Relaxed structures from a DFT study of MoO2Cl2 adsorbed on bare GaAs(110)

They can include metastable forms and reference structures, such as a clean host or a free molecule. Learned potentials proposed many of the starting structures, and made any amorphous part.

A slab (As30Cl2Ga30MoO2), relaxed in r2SCAN+rVV10 with the first 24 atoms held:
65
Lattice="11.9803 0 0 0 11.2952 0 0 0 29" pbc="T T F"
As 1.997 1.584 5
As 5.99 1.583 5.001
As 9.984 1.584 5
As 1.997 7.231 5
As 5.99 7.231 5
As 9.984 7.231 5
Ga 0 0.397 5.671
Ga 3.993 0.396 5.671
Ga 7.987 0.396 5.671
Ga 0 6.044 5.671
Ga 3.993 6.044 5.671
Ga 7.987 6.044 5.671
Ga 1.996 2.787 7.159
Ga 5.99 2.787 7.159
Ga 9.984 2.787 7.159
As 0 4.211 7.239
As 3.993 4.21 7.239
As 7.987 4.21 7.239
Ga 1.997 8.434 7.158
Ga 5.99 8.434 7.159
Ga 9.984 8.434 7.158
As 0 9.858 7.238
As 3.994 9.858 7.238
As 7.987 9.858 7.238
Ga 3.994 0.028 9.208
Ga 7.996 0.023 9.212
As 1.993 1.439 9.235
As 5.996 1.453 9.239
As 9.987 1.451 9.243
Ga 3.974 5.63 9.24
Ga 8.003 5.633 9.241
Ga 11.978 5.616 9.25
As 5.988 7.043 9.21
As 1.985 7.066 9.231
As 9.992 7.07 9.235
Ga 11.978 11.294 9.242
As 0.003 4.158 11.24
As 3.991 4.184 11.234
Ga 5.996 8.534 11.152
As 0.005 9.863 11.241
As 3.98 9.89 11.165
As 8.005 9.899 11.178
As 7.972 4.217 11.258
Ga 2.009 8.443 11.281
Ga 9.98 8.453 11.283
Ga 2.003 2.722 11.36
Ga 5.988 2.744 11.366
Ga 9.965 2.746 11.37
Ga 0.022 6.009 12.766
Ga 3.868 6.004 12.798
Ga 8.138 6.05 12.819
Ga 11.975 0.385 12.85
Ga 4.023 0.199 12.999
Ga 7.938 0.229 12.989
As 5.98 7.177 13.247
As 2.018 1.518 13.503
As 9.953 1.525 13.508
As 5.979 1.567 13.486
As 1.963 7.266 13.477
As 10.07 7.274 13.482
O 4.271 9.93 14.312
Cl 7.756 9.601 14.697
Mo 5.408 8.979 15.219
O 4.608 7.68 15.913
Cl 5.832 10.214 17.089

A slab (As30Cl2Ga30MoO2), relaxed in r2SCAN+rVV10 with the first 24 atoms held:
65
Lattice="11.9803 0 0 0 11.2952 0 0 0 29" pbc="T T F"
As 1.997 1.584 5
As 5.99 1.583 5.001
As 9.984 1.584 5
As 1.997 7.231 5
As 5.99 7.231 5
As 9.984 7.231 5
Ga 0 0.397 5.671
Ga 3.993 0.396 5.671
Ga 7.987 0.396 5.671
Ga 0 6.044 5.671
Ga 3.993 6.044 5.671
Ga 7.987 6.044 5.671
Ga 1.996 2.787 7.159
Ga 5.99 2.787 7.159
Ga 9.984 2.787 7.159
As 0 4.211 7.239
As 3.993 4.21 7.239
As 7.987 4.21 7.239
Ga 1.997 8.434 7.158
Ga 5.99 8.434 7.159
Ga 9.984 8.434 7.158
As 0 9.858 7.238
As 3.994 9.858 7.238
As 7.987 9.858 7.238
Ga 0.013 0.032 9.21
Ga 3.995 0.001 9.242
Ga 7.978 0.029 9.213
As 2.006 1.453 9.246
As 5.984 1.452 9.246
As 9.985 1.452 9.233
Ga 0.025 5.629 9.24
Ga 7.961 5.627 9.24
As 9.982 7.027 9.185
As 2.011 7.065 9.232
As 5.976 7.064 9.234
Ga 3.992 5.603 9.263
Ga 9.989 8.518 11.11
As 0 4.205 11.249
As 0.013 9.887 11.159
As 3.997 9.859 11.238
As 7.98 9.887 11.167
Ga 9.984 2.759 11.343
As 3.991 4.166 11.279
As 7.987 4.205 11.25
Ga 6.003 8.446 11.28
Ga 1.991 8.45 11.276
Ga 1.982 2.724 11.391
Ga 6.002 2.729 11.386
Ga 0.135 6.038 12.804
Ga 3.999 6.037 12.8
Ga 7.868 6.032 12.814
Ga 3.99 0.368 12.861
Ga 8.051 0.203 12.994
Ga 11.902 0.182 13
As 9.992 7.203 13.202
As 1.951 1.478 13.523
As 6.023 1.49 13.518
As 9.983 1.598 13.462
As 2.04 7.296 13.487
As 5.958 7.29 13.491
O 11.375 9.891 14.324
O 8.55 9.936 14.363
Mo 9.957 9.211 15.058
Cl 9.744 7.273 16.364
Cl 10.081 10.307 17.059

A slab (As30Cl2Ga30MoO2), relaxed in r2SCAN+rVV10 with the first 24 atoms held:
65
Lattice="11.9803 0 0 0 11.2952 0 0 0 29" pbc="T T F"
As 1.997 1.584 5
As 5.99 1.583 5.001
As 9.984 1.584 5
As 1.997 7.231 5
As 5.99 7.231 5
As 9.984 7.231 5
Ga 0 0.397 5.671
Ga 3.993 0.396 5.671
Ga 7.987 0.396 5.671
Ga 0 6.044 5.671
Ga 3.993 6.044 5.671
Ga 7.987 6.044 5.671
Ga 1.996 2.787 7.159
Ga 5.99 2.787 7.159
Ga 9.984 2.787 7.159
As 0 4.211 7.239
As 3.993 4.21 7.239
As 7.987 4.21 7.239
Ga 1.997 8.434 7.158
Ga 5.99 8.434 7.159
Ga 9.984 8.434 7.158
As 0 9.858 7.238
As 3.994 9.858 7.238
As 7.987 9.858 7.238
Ga 0.002 -0.001 9.242
Ga 3.984 0.023 9.212
Ga 7.987 0.028 9.208
As 9.987 1.44 9.235
As 1.993 1.451 9.243
As 5.984 1.453 9.239
Ga 0.002 5.616 9.25
Ga 3.978 5.633 9.241
Ga 8.007 5.63 9.24
As 5.992 7.043 9.21
As 1.988 7.069 9.235
As 9.995 7.066 9.231
As 7.988 4.185 11.235
As 11.977 4.158 11.24
Ga 5.985 8.534 11.152
As 3.976 9.899 11.178
As 8 9.89 11.164
As 11.976 9.863 11.241
As 4.008 4.217 11.258
Ga 9.972 8.442 11.281
Ga 2 8.452 11.283
Ga 2.015 2.746 11.37
Ga 5.992 2.743 11.367
Ga 9.977 2.723 11.361
Ga 0.005 0.385 12.85
Ga 8.113 6.005 12.799
Ga 11.96 6.009 12.766
Ga 3.843 6.051 12.819
Ga 4.041 0.228 12.989
Ga 7.958 0.199 12.998
As 6 7.178 13.247
As 2.027 1.525 13.508
As 9.962 1.518 13.504
As 6.001 1.566 13.487
As 1.911 7.274 13.482
As 10.019 7.266 13.478
O 7.712 9.928 14.313
Cl 4.219 9.599 14.698
Mo 6.569 8.985 15.22
O 7.361 7.686 15.922
Cl 6.147 10.235 17.081
